Relaxed structures: GaAs/In0.125Ga0.875As0.3125P0.6875 on GaAs(001)

Each layer is strained to the substrate's lattice, and an alloy is one quasirandom cell.

Bulk In0.125Ga0.875As0.3125P0.6875, strained in its (001) plane (5 As, 14 Ga, 2 In and 11 P atoms), relaxed in r2SCAN+rVV10:
32
Lattice="7.9917 0 0 0 7.9917 0 0 0 10.9431" pbc="T T T"
Ga 3.972 7.977 0.616
In 3.941 4.01 0.656
Ga 0.062 4.06 0.715
Ga 0.017 7.929 0.673
As 5.974 0.001 2.05
As 6.068 3.995 2.13
As 2.013 7.974 2.08
P 1.925 4.004 2.161
Ga 1.984 2.022 3.489
Ga 6.005 1.985 3.517
Ga 2.035 5.962 3.459
Ga 5.951 6.008 3.487
P 0.005 1.995 4.848
P 3.989 2.005 4.826
As 0.017 6.002 4.818
P 3.974 5.986 4.806
Ga 3.983 4.015 6.149
Ga 3.974 7.972 6.134
Ga 0.02 0.028 6.175
Ga 0.014 3.974 6.19
P 5.984 4.09 7.445
P 5.995 7.901 7.417
P 1.995 0 7.495
P 2.011 3.995 7.521
Ga 2.026 1.98 8.821
In 5.97 1.99 8.835
Ga 1.989 6.01 8.842
Ga 6.009 6.006 8.842
P 3.995 6.079 10.137
P 3.892 1.909 10.222
P 0.01 5.987 10.222
As 0.101 2.008 10.312

A superlattice of the two layers (33 As, 45 Ga, 3 In and 15 P atoms), relaxed in r2SCAN:
96
Lattice="7.9917 0 0 0 7.9917 0 0 0 33.368" pbc="T T T"
Ga 3.987 0.01 0.692
Ga 7.985 3.944 0.742
Ga 3.997 3.985 0.701
Ga 0.004 0.052 0.763
As 2.013 0.013 2.14
As 5.975 0.014 2.129
As 2.006 3.984 2.128
As 5.981 3.981 2.135
Ga 2 5.992 3.53
Ga 5.99 5.995 3.527
Ga 2.01 2.001 3.552
Ga 5.98 1.996 3.553
As 0 1.997 4.948
As 3.996 5.993 4.945
As 7.991 5.995 4.94
As 3.995 1.998 4.97
Ga 0 3.997 6.356
Ga 3.996 4.001 6.362
Ga 0.001 7.991 6.359
Ga 3.995 7.987 6.364
As 2 3.998 7.767
As 5.993 3.998 7.765
As 1.998 7.989 7.772
As 5.995 7.99 7.77
Ga 2.002 2 9.178
Ga 5.992 2.001 9.174
Ga 2.002 5.991 9.18
Ga 5.993 5.991 9.177
As 0 2.005 10.578
As 3.999 1.998 10.595
As 0 5.985 10.577
As 3.999 5.993 10.596
Ga 4.003 -0.001 12.009
Ga 0.002 3.998 11.999
Ga 3.998 3.996 12.009
Ga 7.99 7.989 11.965
As 1.995 3.998 13.419
As 6.002 3.999 13.418
As 1.974 7.988 13.383
As 6.024 7.988 13.401
Ga 1.974 1.98 14.803
Ga 6.03 1.992 14.815
Ga 1.982 6.011 14.817
Ga 6.022 5.999 14.83
As 3.997 1.913 16.147
As 3.996 6.075 16.184
As 0.011 2.008 16.27
As 0.013 5.982 16.281
Ga 0.001 0.004 17.676
Ga 3.999 0.018 17.651
Ga 0.048 3.99 17.726
In 3.959 3.975 17.686
As 2.009 0.02 19.074
As 5.985 0.017 19.088
P 1.921 3.972 19.16
As 6.075 3.982 19.165
Ga 2.025 5.965 20.429
Ga 1.984 2.023 20.52
Ga 5.96 6.008 20.501
Ga 6.003 1.988 20.561
As 0.027 6.003 21.822
P 3.964 5.987 21.794
P 0.007 1.995 21.875
P 3.985 2.005 21.853
Ga 3.968 7.966 23.14
Ga 0.023 0.024 23.187
Ga 0.017 3.979 23.2
Ga 3.977 4.023 23.155
P 5.981 4.093 24.448
P 5.992 7.898 24.421
P 2.01 3.998 24.53
P 1.996 7.99 24.505
Ga 2.025 1.981 25.826
In 5.968 1.99 25.838
Ga 1.988 6.01 25.847
Ga 6.006 6.005 25.844
P 3.992 6.077 27.136
P 3.889 1.911 27.228
P 0.008 5.986 27.218
As 0.101 2.009 27.316
In 3.936 4.014 28.604
Ga 0.016 7.924 28.611
Ga 3.966 7.972 28.555
Ga 0.061 4.066 28.658
As 2.009 7.962 30.022
As 5.971 7.987 29.977
P 1.919 4.018 30.11
As 6.069 3.999 30.066
Ga 1.977 2.02 31.405
Ga 6.005 1.979 31.433
Ga 2.028 5.966 31.432
Ga 5.949 6.011 31.422
P 3.986 2.003 32.724
P 0.002 1.984 32.759
P 3.992 5.987 32.764
As 7.984 6.008 32.786
